Relaxed crystal structures

UMn4P2 (P42/mnm), relaxed in r2SCAN:
{"group": "P4_2/mnm", "cell": {"a": 7.559, "c": 3.687}, "sites": [["U", "2a", 0, 0, 0], ["Mn", "8i", 0.1656, 0.5787, 0], ["P", "4f", 0.2831, 0.2831, 0]]}

Sc4AsP2 (I-42d), relaxed in r2SCAN:
{"group": "I-42d", "cell": {"a": 8.042, "c": 7.942}, "sites": [["As", "4a", 0, 0, 0], ["P", "8d", 0.3718, 0.25, 0.125], ["Sc", "16e", 0.0679, 0.3227, 0.9381]]}

Sc4AsP2 (R-3m), relaxed in r2SCAN:
{"group": "R-3m", "cell": {"a": 3.785, "c": 35.209}, "sites": [["As", "3a", 0, 0, 0], ["Sc", "6c", 0, 0, 0.3776], ["P", "6c", 0, 0, 0.2444], ["Sc", "6c", 0, 0, 0.1273]]}

Y4AsP2 (I-42d), relaxed in r2SCAN:
{"group": "I-42d", "cell": {"a": 8.619, "c": 8.471}, "sites": [["As", "4a", 0, 0, 0], ["P", "8d", 0.3677, 0.25, 0.125], ["Y", "16e", 0.0645, 0.3199, 0.9365]]}

Gd4AsP2 (C2/c), relaxed in r2SCAN:
{"group": "C2/c", "cell": {"a": 8.001, "b": 16.436, "c": 7.005, "beta": 125.48}, "sites": [["Gd", "8f", 0.2489, 0.9338, 0.2512], ["Gd", "8f", 0.2503, 0.1923, 0.2501], ["As", "4e", 0, 0.5614, 0.25], ["P", "4e", 0, 0.3156, 0.25], ["P", "4e", 0, 0.8123, 0.25]]}

Y4AsP2 (C2/c), relaxed in PBE:
{"group": "C2/c", "cell": {"a": 7.967, "b": 16.103, "c": 6.934, "beta": 125.66}, "sites": [["Y", "8f", 0.2494, 0.9334, 0.2494], ["Y", "8f", 0.2515, 0.192, 0.2504], ["As", "4e", 0, 0.5611, 0.25], ["P", "4e", 0, 0.3145, 0.25], ["P", "4e", 0, 0.8131, 0.25]]}

Y4AsP2 (P4/mmm), relaxed in PBE:
{"group": "P4/mmm", "cell": {"a": 5.655, "c": 5.655}, "sites": [["Y", "2f", 0, 0.5, 0], ["Y", "1b", 0, 0, 0.5], ["Y", "1d", 0.5, 0.5, 0.5], ["As", "1c", 0.5, 0.5, 0], ["P", "2e", 0, 0.5, 0.5]]}

Y4AsP2 (P2/m), relaxed in PBE:
{"group": "P2/m", "cell": {"a": 6.89, "b": 4.004, "c": 6.959, "beta": 109.18}, "sites": [["Y", "2m", 0.2476, 0, 0.7406], ["Y", "2n", 0.2537, 0.5, 0.2601], ["As", "1e", 0.5, 0.5, 0], ["P", "1f", 0, 0.5, 0.5], ["P", "1g", 0.5, 0, 0.5]]}

La4AsP2 (Cmc21), relaxed in r2SCAN:
{"group": "Cmc2_1", "cell": {"a": 4.248, "b": 13.963, "c": 14.077}, "sites": [["La", "4a", 0, 0.0123, 0], ["La", "4a", 0, 0.2654, 0.3908], ["La", "4a", 0, 0.2784, 0.1349], ["La", "4a", 0, 0.4504, 0.7601], ["As", "4a", 0, 0.1061, 0.7766], ["P", "4a", 0, 0.3553, 0.5751], ["P", "4a", 0, 0.3701, 0.9514]]}
